Sr4Ag4TeS3Br4 (I4mm)

Sr4Ag4TeS3Br4 was modelled from SrAgTeCl (P4/nmm; itself a constructed crystal) by replacing Cl by Br, then replacing 75% of the Te by S in an ordered pattern.

How was it computed?
We optimised the atoms and lattice with plane-wave HSE06 in VASP, keeping the symmetry. For comparison we relaxed it with r2SCAN (VASP).

Computing times, on virtual CPUs of a shared Intel Xeon server
Method | k-points | One run
HSE06 (VASP) | 2×2×2 | 5.2 min on 8 CPUs
r2SCAN (VASP) | 4×4×4 | 5.4 min on 2 CPUs
TPSSh (VASP) | 2×2×2 | 3.4 min on 8 CPUs
One run is the wall time to compute the 16-atom cell from scratch, at fixed geometry with those k-points, plus any analysis of its bands, orbitals and charges, which differs between methods. Semilocal runs correct the energies, forces and stresses of HSE06 (VASP) for a coarse k-mesh, and a single run's time leaves them out.

A machine-learned potential finds that this structure, once disturbed, distorts and gains at least 109 meV per atom. Spin-orbit coupling is left out of the properties listed below, though the crystal holds Te. The formation energy's elemental references include the Br2 molecule and the S8 molecule. The HSE06 k-mesh is coarse, which can put its gap about 0.1 eV off.

What does the calculation predict?
Band gap (eV): HSE06 gives 1.69, r2SCAN gives 1.21
Formation energy (eV/atom): HSE06 gives −1.312, r2SCAN gives −1.403
Volume per atom (Å³): HSE06 gives 26.09, r2SCAN gives 25.96
Harmonic-mean electron mass (m_e): r2SCAN gives 0.273

In HSE06 the gap is direct in this ordered cell; the valence edge is mainly S p and Ag d. Local-orbital LDA in the program SIESTA disagrees on the band gap, giving 0.68 eV.

What is known of its stability?
At 0 K, the machine-learned potential PET-OMAD-S finds it unstable against strain.

Where are the atoms?
{"space_group": "I4mm (No. 107)", "abc_angstrom": [6.7, 6.7, 18.599], "angles": [90, 90, 90], "sites": [["Br", "8c", 0.2522, 0.2522, 0.0014], ["Sr", "4b", 0, 0.5, 0.3966], ["Sr", "2a", 0, 0, 0.6109], ["Sr", "2a", 0, 0, 0.1], ["Ag", "8c", 0.2316, 0.2316, 0.2466], ["S", "4b", 0, 0.5, 0.1757], ["S", "2a", 0, 0, 0.3282], ["Te", "2a", 0, 0, 0.8242]]}